Relaxed structures from a DFT study of the reaction Si-N + H2 → Si-H + H-N of one molecule with one Si-N bond in amorphous SiBCN with 8% H (modelled as Si28B24N54C8H10)

They can include metastable forms, forms that only their symmetry keeps from distorting, and reference structures, such as a clean host or a free molecule. Many lattices were held, and may come from another functional. Learned potentials proposed many of the starting structures, and made any amorphous part.

A cell of the film with the gas or its products, at a minimum along the reaction's path (24 B, 8 C, 12 H, 54 N and 28 Si atoms), relaxed in r2SCAN+rVV10:
126
Lattice="11.104 -0.0794 -0.009 -0.0814 11.1302 0.3757 -0.0096 0.3697 10.8631" pbc="T T T"
N 10.843 7.163 0.248
Si 5.913 3.795 0.37
N 5.597 5.455 0.389
C 2.415 7.526 0.463
N 9.045 8.939 0.539
N 3.838 10.115 0.54
B 8.082 7.82 0.689
N 10.761 3.297 0.771
N 2.24 4.766 0.801
N 10.905 10.3 1.155
B 2.153 6.136 1.261
Si 5.666 8.318 1.277
B 9.432 10.135 1.291
C 2.117 1.717 1.403
Si 3.904 2.221 1.431
H 5.547 5.796 1.354
Si 1.293 3.398 1.461
B 4.796 10.735 1.511
Si 2.877 8.984 1.597
N 8.918 0.006 1.791
Si 10.642 6.436 1.803
N 7.125 7.482 1.77
N 4.583 0.748 1.915
B 9.929 3.605 1.943
N 6.083 3.316 1.98
C 5.965 9.916 2.038
N 9.518 4.981 2.183
N 1.214 6.337 2.39
B 0.446 9.946 2.36
C 4.199 8.13 2.462
N 1.885 10.02 2.608
N 3.857 3.367 2.783
B 5.04 4.175 2.793
N 9.873 7.474 2.832
Si 2.056 0.528 2.85
Si 7.335 10.691 2.905
B 6.938 2.76 3.013
N 9.882 2.605 3.122
B 8.417 5.036 3.218
Si 10.007 0.092 3.277
N 1.119 3.385 3.278
N 5.259 5.415 3.328
B 5.099 9.146 3.326
B 0.153 2.304 3.35
B 9.579 8.766 3.38
N 0.445 0.951 3.484
Si 7.336 7.494 3.516
N 10.644 9.667 3.491
Si 4.86 0.612 3.645
C 6.731 1.18 3.627
N 7.786 3.785 3.629
Si 4.363 6.77 3.67
B 1.442 6.537 3.8
C 8.152 9.066 3.904
Si 2.73 2.931 3.98
B 9.786 6.582 3.978
N 3.151 1.205 4.096
N 8.362 6.174 4.146
N 5.778 7.82 4.303
N 2.79 6.518 4.522
N 4.786 10.074 4.514
N 8.925 0.096 4.643
Si 9.093 3.098 4.598
C 0.106 6.353 4.647
B 7.811 1.092 4.769
H 5.967 4.069 5.029
B 8.117 9.944 5.148
Si 0.608 4.558 5.17
N 2.293 3.866 5.359
Si 5.627 9 5.591
N 8.13 2.159 5.686
N 10.223 3.798 5.694
N 5.951 3.562 5.924
Si 2.85 5.405 5.876
H 7.269 6.521 5.977
H 0.769 9.174 6.136
N 7.105 9.721 6.148
B 7.32 3.171 6.34
Si 0.13 6.913 6.461
H 7.138 6.885 6.619
N 4.322 5.337 6.702
N 1.202 5.522 6.78
B 5.065 4.039 6.909
H 8.919 6.69 6.902
N 4.844 8.21 6.885
N 0.711 8.514 6.912
H 7.112 10.226 7.031
Si 9.643 4.481 7.247
N 9.78 6.221 7.18
H 4.113 8.776 7.326
N 7.979 3.987 7.402
Si 4.864 6.667 7.682
H 4.556 0.994 7.878
B 1.033 4.818 8.111
N 5.338 3.475 8.241
N 10.873 4.097 8.473
Si 6.769 4.425 8.597
N 6.254 6.121 8.571
Si 1.156 8.933 8.564
N 4.262 1.217 8.829
N 2.248 5.058 8.842
B 2.402 6.484 8.874
N 3.682 7.035 8.861
N 2.795 9.628 9.017
N 1.205 7.297 9.134
B 4.652 2.571 9.199
H 8.481 7.493 9.574
N 11.003 9.594 9.599
H 9.353 1.395 9.678
N 10.37 1.472 9.674
Si 10.998 3.084 9.929
Si 3.165 11.078 9.92
N 1.772 0.625 9.969
Si 3.681 8.344 9.976
N 1.588 3.025 10.097
Si 6.289 6.889 10.136
N 7.252 3.909 10.161
Si 2.785 4.257 10.231
N 7.934 7.315 10.415
N 5.364 8.363 10.434
Si 0.113 11.226 10.396
H 8.082 4.378 10.537
C 4.357 3.291 10.606
B 1.075 7.569 10.551
B 10.265 8.795 10.671
B 1.868 1.799 10.802

A cell of the film with the gas or its products, at a minimum along the reaction's path (24 B, 8 C, 12 H, 54 N and 28 Si atoms), relaxed in r2SCAN+rVV10:
126
Lattice="11.104 -0.0794 -0.009 -0.0814 11.1302 0.3757 -0.0096 0.3697 10.8631" pbc="T T T"
Si 5.921 3.804 0.419
C 2.491 7.509 0.443
N 5.6 5.462 0.467
N 9.092 8.929 0.549
N 3.868 10.151 0.553
B 8.121 7.814 0.736
N 10.721 3.302 0.755
N 2.242 4.783 0.797
N 10.939 10.329 1.138
B 2.196 6.155 1.261
Si 5.69 8.344 1.281
B 9.467 10.141 1.276
C 2.123 1.728 1.431
Si 1.273 3.395 1.373
H 5.627 5.808 1.429
Si 3.905 2.253 1.46
B 4.819 10.775 1.518
Si 2.917 8.997 1.57
N 8.944 0.012 1.773
Si 10.679 6.445 1.792
N 7.137 7.506 1.809
N 4.6 0.787 1.93
B 9.909 3.607 1.942
N 6.074 3.355 2.043
C 5.988 9.95 2.028
N 9.535 4.986 2.214
B 0.479 9.958 2.338
N 1.255 6.368 2.389
C 4.222 8.158 2.464
N 1.915 10.028 2.594
N 3.84 3.42 2.802
N 9.897 7.475 2.82
Si 2.083 0.53 2.857
B 5.035 4.211 2.857
Si 7.362 10.703 2.896
B 6.951 2.78 3.043
N 9.859 2.588 3.107
Si 10.029 0.09 3.249
B 0.132 2.295 3.322
N 1.072 3.42 3.288
B 8.432 5.057 3.26
B 5.123 9.173 3.335
B 9.605 8.77 3.362
N 0.461 0.958 3.462
N 5.257 5.428 3.469
N 10.672 9.67 3.464
Si 4.884 0.651 3.649
C 6.767 1.199 3.633
Si 7.342 7.516 3.56
N 7.793 3.804 3.671
Si 4.367 6.824 3.689
B 1.468 6.575 3.801
C 8.186 9.079 3.901
Si 2.717 2.957 3.989
B 9.803 6.594 3.971
N 3.158 1.241 4.108
N 8.381 6.201 4.178
N 5.778 7.901 4.308
N 4.794 10.129 4.5
N 8.972 0.105 4.625
Si 9.093 3.084 4.603
C 0.13 6.344 4.633
N 2.797 6.556 4.551
B 7.847 1.081 4.775
Si 0.569 4.477 4.884
H 6.024 3.855 5.062
B 8.16 9.96 5.138
N 2.223 3.905 5.347
N 10.247 3.804 5.647
Si 5.633 9.093 5.605
N 8.179 2.129 5.713
H 4.876 5.424 5.653
Si 2.724 5.439 5.915
N 5.996 3.442 6
N 7.141 9.771 6.132
H 0.668 9.234 6.17
B 7.383 3.111 6.415
H 6.266 6.671 6.403
Si 0.138 6.921 6.452
N 4.368 5.264 6.554
H 8.9 6.659 6.835
N 1.269 5.674 6.882
N 4.822 8.419 6.921
N 0.688 8.537 6.915
B 5.096 3.946 6.954
H 7.168 10.272 7.016
N 9.771 6.225 7.146
Si 9.69 4.489 7.227
H 4.035 8.919 7.331
N 8.03 3.948 7.452
Si 5.214 6.808 7.495
H 4.62 1.01 7.907
B 1.09 4.88 8.128
N 5.351 3.501 8.301
N 10.923 4.13 8.463
Si 1.196 8.921 8.557
Si 6.819 4.434 8.655
N 6.342 6.1 8.672
N 3.829 7.025 8.714
N 2.356 5.03 8.813
B 2.551 6.475 8.786
N 4.301 1.227 8.853
N 2.828 9.628 9.026
N 1.327 7.287 9.126
B 4.677 2.573 9.245
H 9.386 1.391 9.613
N 10.402 1.48 9.635
N -0.055 9.671 9.61
H 8.522 7.419 9.65
Si 10.996 3.102 9.904
Si 3.743 8.283 9.897
Si 3.2 11.076 9.927
N 1.809 0.663 9.954
N 1.578 3.077 10.184
N 7.261 3.875 10.225
Si 2.828 4.28 10.244
Si 6.323 6.871 10.202
N 5.402 8.357 10.445
Si 0.153 11.237 10.376
N 7.976 7.276 10.499
B 1.152 7.545 10.533
C 4.371 3.3 10.644
H 8.104 4.315 10.606
B 10.312 8.788 10.666
B 1.886 1.812 10.822
N 10.895 7.525 11.091

A cell of the film after the reaction (24 B, 8 C, 12 H, 54 N and 28 Si atoms), relaxed in r2SCAN+rVV10:
126
Lattice="11.104 -0.0794 -0.009 -0.0814 11.1302 0.3757 -0.0096 0.3697 10.8631" pbc="T T T"
N 10.902 7.176 0.245
Si 5.95 3.805 0.389
N 5.635 5.463 0.443
C 2.49 7.508 0.447
N 9.088 8.938 0.546
N 3.869 10.131 0.556
N 10.746 3.31 0.748
B 8.118 7.821 0.714
N 2.263 4.773 0.825
N 10.936 10.329 1.143
B 2.205 6.151 1.264
Si 5.696 8.328 1.277
B 9.464 10.145 1.28
C 2.142 1.734 1.424
Si 1.285 3.396 1.399
H 5.652 5.8 1.409
Si 3.939 2.252 1.452
B 4.822 10.756 1.516
Si 2.924 8.983 1.583
N 8.942 0.014 1.778
Si 10.687 6.455 1.802
N 7.155 7.499 1.799
N 4.6 0.77 1.924
B 9.922 3.615 1.926
N 6.071 3.321 2.007
C 5.994 9.936 2.026
N 9.55 4.995 2.2
B 0.478 9.959 2.343
N 1.267 6.368 2.39
C 4.233 8.14 2.47
N 1.917 10.022 2.594
Si 2.089 0.527 2.846
N 3.855 3.404 2.802
B 5.05 4.198 2.83
N 9.914 7.481 2.838
Si 7.361 10.7 2.897
B 6.947 2.776 3.026
N 9.865 2.591 3.089
B 8.442 5.059 3.242
Si 10.025 0.095 3.256
B 0.134 2.291 3.308
N 1.079 3.414 3.274
B 5.134 9.161 3.331
N 5.294 5.422 3.399
B 9.612 8.776 3.376
N 0.464 0.958 3.451
N 10.676 9.678 3.474
Si 4.886 0.637 3.644
C 6.757 1.197 3.628
N 7.798 3.807 3.632
Si 7.363 7.514 3.551
Si 4.409 6.798 3.695
B 1.493 6.56 3.799
C 8.191 9.083 3.907
Si 2.73 2.937 3.979
B 9.822 6.591 3.979
N 3.161 1.224 4.104
N 8.398 6.194 4.176
N 5.801 7.885 4.306
N 2.836 6.527 4.543
N 4.806 10.114 4.499
N 8.962 0.119 4.633
Si 9.091 3.087 4.579
C 0.157 6.336 4.633
B 7.832 1.099 4.771
Si 0.577 4.464 4.863
H 6.002 4.223 5.077
B 8.157 9.966 5.146
N 2.219 3.882 5.327
N 10.255 3.798 5.625
Si 5.639 9.07 5.603
N 8.146 2.164 5.693
N 6.011 3.655 5.935
Si 2.75 5.406 5.878
N 7.142 9.756 6.142
H 0.71 9.226 6.154
B 7.371 3.208 6.344
H 6.009 6.436 6.275
Si 0.175 6.915 6.449
H 8.938 6.669 6.821
N 4.128 5.107 6.922
N 1.304 5.666 6.884
N 4.831 8.368 6.908
N 0.707 8.539 6.909
B 5.102 3.943 6.95
H 7.162 10.242 7.035
N 9.804 6.229 7.133
Si 9.709 4.494 7.204
N 8.053 3.982 7.41
H 4.096 8.907 7.365
Si 5.137 6.728 7.469
H 3.547 4.928 7.792
H 4.657 0.957 7.932
B 1.082 4.893 8.134
N 5.446 3.389 8.259
N 10.927 4.132 8.455
Si 6.845 4.419 8.62
N 6.317 6.082 8.633
Si 1.189 8.94 8.554
N 3.793 7.037 8.732
B 2.505 6.519 8.832
N 4.311 1.2 8.861
N 2.313 5.068 8.886
N 2.824 9.633 9.025
N 1.29 7.315 9.14
B 4.713 2.544 9.232
H 9.391 1.405 9.605
N 10.408 1.488 9.637
H 8.514 7.471 9.612
N -0.064 9.685 9.607
Si 11.012 3.105 9.901
Si 3.742 8.298 9.905
Si 3.198 11.069 9.936
N 1.81 0.655 9.965
N 1.597 3.063 10.159
N 7.301 3.892 10.2
Si 6.322 6.874 10.159
Si 2.83 4.27 10.277
N 5.404 8.358 10.434
Si 0.15 11.243 10.382
N 7.97 7.303 10.457
B 1.141 7.571 10.55
C 4.394 3.303 10.617
H 8.12 4.376 10.582
B 10.308 8.803 10.669
B 1.895 1.81 10.82
